Relaxed structures: P4/nmm ZrS(001) on 4H SiC(11-20)

4 cells of ZrS(001) on 1 of SiC(11-20), with [110] along [1-100]; the film is strained by +4.8% and −1.0% in the plane and −2.4% along its normal. The learned potential PET-MAD placed the film on the substrate, for up to three pairs of terminations. DFT then relaxed up to 6 Å on each side of the interface, with the rest of the substrate held and the rest of the film rigid, and the same atoms of each slab alone.

The interface (48 C, 24 S, 48 Si and 24 Zr atoms), relaxed in r2SCAN+rVV10:
144
Lattice="5.3243 0 0 0 10.0628 0 0 0 46.08" pbc="T T F"
C 2.645 1.851 6.55
C 0.902 4.351 6.631
C 2.679 6.88 6.554
C 4.418 9.383 6.633
Si 2.85 0.123 6.792
Si 1.081 2.62 6.819
Si 2.468 5.153 6.795
Si 4.242 7.652 6.821
Si 3.545 2.509 8.041
Si 1.777 7.544 8.041
C 5.302 1.866 8.088
C 3.55 4.388 8.085
Si 5.302 5.022 8.066
C 0.02 6.898 8.088
C 1.769 9.423 8.085
Si 0.018 10.053 8.069
C 2.665 1.886 9.626
C 0.871 4.41 9.638
C 2.658 6.919 9.624
C 4.45 9.441 9.64
Si 0.885 2.518 9.656
Si 2.649 5.029 9.652
Si 4.438 7.549 9.657
Si 2.672 10.06 9.653
C 5.322 1.882 11.177
Si 3.547 2.513 11.17
C 3.547 4.406 11.174
Si 5.322 5.027 11.176
C 0.002 6.913 11.177
Si 1.776 7.545 11.17
C 1.777 9.437 11.174
Si 0.002 10.059 11.177
C 2.662 1.884 12.711
Si 0.887 2.515 12.711
C 0.887 4.407 12.711
Si 2.662 5.03 12.711
C 2.662 6.916 12.711
Si 4.437 7.546 12.711
C 4.437 9.438 12.711
Si 2.662 10.062 12.711
C 0 1.884 14.248
Si 3.549 2.515 14.248
C 3.549 4.407 14.248
Si 0 5.03 14.248
C 0 6.916 14.248
Si 1.775 7.546 14.248
C 1.775 9.438 14.248
Si 0 10.062 14.248
C 2.662 1.884 15.785
Si 0.887 2.515 15.785
C 0.887 4.407 15.785
Si 2.662 5.03 15.785
C 2.662 6.916 15.785
Si 4.437 7.546 15.785
C 4.437 9.438 15.785
Si 2.662 10.062 15.785
C 0 1.884 17.322
Si 3.549 2.515 17.322
C 3.549 4.407 17.322
Si 0 5.03 17.322
C 0 6.916 17.322
Si 1.775 7.546 17.322
C 1.775 9.438 17.322
Si 0 10.062 17.322
C 2.66 1.884 18.86
Si 0.883 2.513 18.865
C 0.883 4.406 18.864
Si 2.658 5.029 18.858
C 2.664 6.915 18.86
Si 4.44 7.545 18.865
C 4.44 9.439 18.863
Si 2.664 10.06 18.859
Si 0.013 0.002 20.393
C 0.001 1.889 20.409
Si 3.547 2.518 20.391
C 3.534 4.409 20.395
Si 5.31 5.033 20.393
C 5.322 6.92 20.408
Si 1.775 7.549 20.391
C 1.789 9.44 20.396
C 2.644 1.872 21.938
C 0.882 4.398 21.942
C 2.679 6.903 21.937
C 4.442 9.429 21.942
Si 0.882 2.517 21.975
Si 2.643 5.022 21.957
Si 4.441 7.549 21.975
Si 2.681 10.053 21.957
Si 0.122 0.063 23.345
Si 3.642 2.571 23.328
Si 5.201 5.094 23.345
Si 1.681 7.603 23.328
C 3.532 4.378 23.429
C 1.791 9.409 23.428
C 5.312 1.868 23.47
C 0.012 6.9 23.47
S 2.727 1.917 25.358
S 0.514 4.467 25.416
S 2.597 6.949 25.358
S 4.809 9.498 25.416
Zr 3.096 4.468 25.826
Zr 2.227 9.5 25.826
Zr 0.128 1.989 25.862
Zr 5.196 7.02 25.862
Zr 2.624 1.996 27.992
Zr 0.031 4.484 27.998
Zr 2.697 7.027 27.992
Zr 5.292 9.516 27.998
S 5.305 1.975 28.591
S 2.687 4.51 28.553
S 0.017 7.007 28.591
S 2.636 9.541 28.553
S 2.662 1.985 30.848
S 0 4.5 30.848
S 2.662 7.016 30.848
S 0 9.532 30.848
Zr 0 1.985 31.368
Zr 2.662 4.501 31.368
Zr 0 7.017 31.368
Zr 2.662 9.532 31.368
Zr 2.659 1.984 33.496
Zr 5.321 4.5 33.496
Zr 2.659 7.016 33.496
Zr 5.321 9.532 33.496
S 5.321 1.983 34.015
S 2.659 4.499 34.015
S 5.321 7.015 34.015
S 2.659 9.53 34.015
S 2.667 1.972 36.306
S 0.005 4.487 36.306
S 2.667 7.003 36.306
S 0.005 9.519 36.306
Zr 0.006 1.971 36.956
Zr 2.668 4.487 36.956
Zr 0.006 7.003 36.956
Zr 2.668 9.518 36.956
Zr 2.65 1.972 38.914
Zr 5.312 4.488 38.914
Zr 2.65 7.003 38.914
Zr 5.312 9.519 38.914
S 5.311 1.97 39.609
S 2.649 4.486 39.609
S 5.311 7.001 39.609
S 2.649 9.517 39.609

The strained slab of P4/nmm ZrS(001) alone (24 S and 24 Zr atoms), relaxed in r2SCAN+rVV10:
48
Lattice="5.3243 0 0 0 10.0628 0 0 0 28" pbc="T T F"
S 2.655 2.064 6.869
S 0 4.581 6.869
S 2.659 7.096 6.87
S 5.317 9.612 6.869
Zr 5.316 2.065 7.539
Zr 2.665 4.58 7.539
Zr 5.322 7.096 7.539
Zr 2.653 9.612 7.539
Zr 2.666 2.066 9.562
Zr 5.311 4.581 9.562
Zr 2.658 7.098 9.562
Zr 0.004 9.613 9.562
S 0.002 2.066 10.109
S 2.651 4.582 10.109
S 5.319 7.097 10.109
S 2.665 9.613 10.109
S 2.661 2.066 12.424
S 5.323 4.582 12.424
S 2.661 7.097 12.424
S 5.323 9.613 12.424
Zr 5.323 2.066 12.945
Zr 2.661 4.582 12.945
Zr 5.323 7.098 12.945
Zr 2.661 9.614 12.945
Zr 2.658 2.066 15.073
Zr 5.32 4.581 15.073
Zr 2.658 7.097 15.073
Zr 5.32 9.613 15.073
S 5.319 2.064 15.591
S 2.657 4.58 15.591
S 5.319 7.096 15.591
S 2.657 9.611 15.591
S 2.666 2.053 17.883
S 0.004 4.569 17.883
S 2.666 7.084 17.883
S 0.004 9.6 17.883
Zr 0.005 2.052 18.533
Zr 2.667 4.568 18.533
Zr 0.005 7.084 18.533
Zr 2.667 9.6 18.533
Zr 2.648 2.053 20.491
Zr 5.31 4.569 20.491
Zr 2.648 7.084 20.491
Zr 5.31 9.6 20.491
S 5.31 2.051 21.186
S 2.647 4.567 21.186
S 5.31 7.082 21.186
S 2.647 9.598 21.186
